Relaxed surfaces of ZnOS2K4 (P21/c)

Miller indices refer to the conventional cell with roughly a = 8.2 Å, b = 7.5 Å, c = 15.1 Å, beta = 115.8°. A slab's termination, or an adsorbate's site, needn't be the most stable one. Unless it was free, the lattice is the bulk crystal's, which may come from another functional.

A (010) slab (32 K, 8 O, 16 S and 8 Zn atoms), relaxed in r2SCAN with the first 32 atoms held:
64
Lattice="8.14 0 0 1.36 13.3729 0 0 0 30.6074" pbc="T T F"
K 5.232 9.469 12.184
K 6.116 1.168 12.403
K 8.882 10.765 12.53
Zn 5.864 6.403 12.559
O 3.895 6.254 12.82
S 6.86 4.323 12.889
K 1.346 5.744 12.892
S 2.627 1.37 13.196
S 7.377 8.056 13.863
S 3.47 11.009 14.171
K 6.096 12.431 14.168
O 8.645 12.941 14.24
K 4.132 4.079 14.53
Zn 2.474 13.089 14.501
K 2.726 7.854 14.656
K 0.482 2.783 14.875
K 9.018 10.59 15.732
K 6.774 5.519 15.951
Zn 7.026 0.284 16.107
K 5.368 9.294 16.077
O 0.855 0.432 16.368
K 3.404 0.942 16.439
S 6.03 2.364 16.437
S 2.123 5.317 16.744
S 6.873 12.003 17.411
K 8.154 7.629 17.716
S 2.64 9.05 17.718
O 5.605 7.118 17.788
Zn 3.636 6.97 18.048
K 0.618 2.608 18.078
K 3.384 12.205 18.204
K 4.268 3.904 18.423
K 0.813 2.544 7.766
K 4.009 7.515 8.351
K 3.772 0.365 8.87
S 6.203 2.245 9.048
O 1.047 0.533 9.307
Zn 7.347 0.208 9.445
S 2.033 5.406 9.702
K 7.059 5.132 9.757
K 7.94 8.352 10.273
S 7.263 12.021 10.31
O 5.542 7.007 10.64
S 2.699 9.114 10.559
K 0.837 2.577 11.029
K 4.28 3.894 11.076
Zn 3.55 7.051 11.099
K 3.28 12.229 11.112
K 6.22 1.144 19.496
Zn 5.95 6.322 19.509
K 5.22 9.479 19.531
K 8.663 10.796 19.578
S 6.801 4.259 20.048
O 3.958 6.366 19.968
S 2.237 1.352 20.298
K 1.56 5.021 20.334
S 7.467 7.967 20.905
K 2.441 8.241 20.85
Zn 2.153 13.165 21.163
O 8.453 12.84 21.301
S 3.297 11.128 21.559
K 5.728 13.008 21.737
K 5.491 5.858 22.257
K 8.687 10.829 22.841

A (11-2) slab (48 K, 12 O, 24 S and 12 Zn atoms), relaxed in r2SCAN with the first 38 atoms held:
96
Lattice="10.7984 0 0 -3.6371 14.7581 0 0 0 30.0608" pbc="T T F"
O 2.593 8.8 12.207
K 4.681 7.09 12.325
K 4.317 0.101 12.627
K 1.82 2.162 12.588
K -2.182 9.93 12.889
O -0.094 8.22 13.007
K 1.167 5.718 13.204
S 3.801 4.179 13.548
K 4.561 9.948 13.459
K 6.781 4.781 13.848
K 10.419 0.429 13.864
Zn 1.562 8.819 13.939
K 3.856 13.601 13.871
O 6.19 1.294 13.977
S 6.54 11.967 14.424
S 9.501 3.562 14.576
Zn 4.768 2.466 14.795
K -1.124 12.423 14.824
S 6.79 8.129 15.029
S 1.845 11.154 15.031
K -1.039 6.86 15.237
Zn 7.504 2.059 15.265
S 2.771 0.963 15.485
S 2.095 7.316 15.637
O 6.082 3.231 16.084
Zn 7.073 10.464 16.122
K 1.853 4.095 16.197
K 4.779 5.681 16.19
K 1.854 14.501 16.213
S 8.471 0.346 16.512
K 4.074 9.335 16.601
K -3.331 13.565 16.856
O -2.069 11.063 17.054
K 0.019 9.353 17.172
K 7.956 4.424 17.434
K -0.346 2.363 17.473
K 3.954 12.193 17.736
O 6.042 10.483 17.854
K 4.948 13.502 7.922
K 6.133 3.858 7.972
K 2.448 7.162 8.117
S 8.586 1.866 8.443
O 4.651 6.047 8.39
K 0.844 2.881 8.555
K -1.554 7.311 8.758
K -2.294 11.31 9.116
K 0.772 13.263 9.223
O 7.224 13.785 9.171
S 0.518 9.53 9.323
Zn 5.925 6.799 9.456
Zn 9.845 0.585 9.723
S 3.238 1.327 9.781
K 3.597 9.976 10.018
S 6.626 8.865 10.146
S 0.699 5.803 10.265
K 3.728 4.411 10.374
Zn -2.163 14.59 10.379
S 6.88 5.045 10.701
S 3.44 13.109 10.718
K 6.604 1.613 11.086
Zn 0.95 8.171 11.243
O -0.001 0.975 11.301
K 9.503 3.424 11.265
K 6.4 12.592 11.394
S -1.316 12.798 11.645
K 8.714 7.018 11.939
K 1.257 11.198 11.957
K 7.378 8.085 18.104
K -0.079 12.264 18.122
S -0.848 6.485 18.416
K 2.235 6.69 18.667
K 2.769 1.101 18.795
O 1.475 3.55 18.76
Zn 7.685 11.111 18.817
K 5.668 2.911 18.975
S 5.195 6.174 19.343
S 1.755 14.238 19.36
K 8.544 0.114 19.687
Zn 0 4.692 19.682
S -2.862 13.48 19.795
S 2.009 10.418 19.915
K 5.038 9.307 20.043
S 9.034 3.198 20.28
Zn 2.427 3.94 20.338
Zn 2.71 12.483 20.605
S 8.117 9.752 20.738
K 7.863 6.02 20.838
O 1.411 5.498 20.89
K 0.131 7.973 20.945
K -0.609 11.971 21.302
K 0.63 1.644 21.506
S 3.686 2.659 21.618
O 3.984 13.235 21.671
K 6.187 12.12 21.944
K 6.139 0.667 22.089
K 3.687 5.781 22.139

A (110) slab (48 K, 12 O, 24 S and 12 Zn atoms), relaxed in r2SCAN with the first 40 atoms held:
96
Lattice="10.7984 0 0 -5.1109 14.0955 0 0 0 30.6014" pbc="T T F"
K 2.382 10.72 12.108
K -0.794 12.489 12.069
K 6.516 0.529 12.333
O 7.256 6.688 12.672
O 4.568 5.717 12.854
K 5.308 11.876 13.193
K 9.441 1.685 13.419
K 3.624 3.196 13.538
K -3.291 14.012 13.458
Zn 6.224 5.511 13.943
K 2.48 7.04 13.945
O 1.079 12.426 13.87
S 6.758 3.252 14.142
K 5.994 8.641 14.25
S 0.654 4.26 14.26
K -1.575 6.66 14.371
K 0.38 9.763 14.427
S -2.34 11.149 14.737
S 3.36 9.994 15.059
Zn 2.393 12.096 15.331
Zn -0.343 12.714 15.27
S 3.801 0.72 15.543
S 4.39 13.661 15.864
K 6.781 0.952 16.175
K 8.736 4.054 16.231
S 6.508 6.454 16.341
K 1.167 2.074 16.351
S 0.404 7.463 16.459
K 4.681 3.675 16.657
Zn 0.937 5.204 16.659
O 0.971 12.384 16.731
K 3.538 7.519 17.063
K 5.342 10.798 17.143
K -2.28 9.03 17.182
K -3.257 12.934 17.408
O 2.593 4.998 17.747
O -0.094 4.026 17.929
K 0.646 10.186 18.268
K 2.845 12.321 18.532
K -0.332 14.09 18.494
K 8.613 0.594 7.584
K 3.442 3.947 8.271
K 8.368 5.445 8.35
S 0.84 5.449 8.722
K 6.817 8.697 8.683
K -0.542 13.933 8.822
O 10.623 0.096 8.913
K -0.334 10.114 8.975
O -1.729 7.898 9.071
S 5.422 5.958 9.279
K 5.089 11.596 9.26
K 3.021 7.838 9.452
K 0.365 2.555 9.599
S -2.659 11.875 9.717
S 2.22 12.75 9.733
Zn -0.215 7.135 9.764
S 8.213 2.317 10.186
Zn -3.861 13.822 10.229
Zn 9.27 0.212 10.385
S 3.073 1.58 10.761
K 5.675 3.658 11.185
S 5.065 9.175 11.268
K 2.24 5.201 11.505
Zn 5.579 6.875 11.57
S 0.616 8.138 11.629
K -2.542 8.924 11.572
O 5.541 13.956 11.707
K 8.906 4.866 11.87
K -1.744 5.849 18.732
O -3.491 10.854 18.894
K 9.704 1.791 19.029
S 6.545 2.577 18.973
Zn 1.583 3.839 19.031
K 4.921 5.513 19.097
S 2.096 1.54 19.334
K 1.486 7.056 19.417
S 4.089 9.134 19.841
Zn -2.109 10.503 20.216
S -1.052 8.398 20.415
Zn 5.911 10.988 20.372
Zn 7.376 3.58 20.837
S -0.169 12.06 20.869
S 4.709 12.935 20.884
K 6.797 8.16 21.003
K 4.14 2.876 21.15
S 1.739 4.756 21.322
K -3.038 13.214 21.342
O 8.89 2.816 21.531
K 7.495 0.601 21.626
O -3.462 10.619 21.689
K 2.592 10.877 21.779
K 0.345 2.018 21.918
S 6.322 5.265 21.879
K -1.206 5.269 22.251
K 3.719 6.768 22.331
K -1.452 10.12 23.017
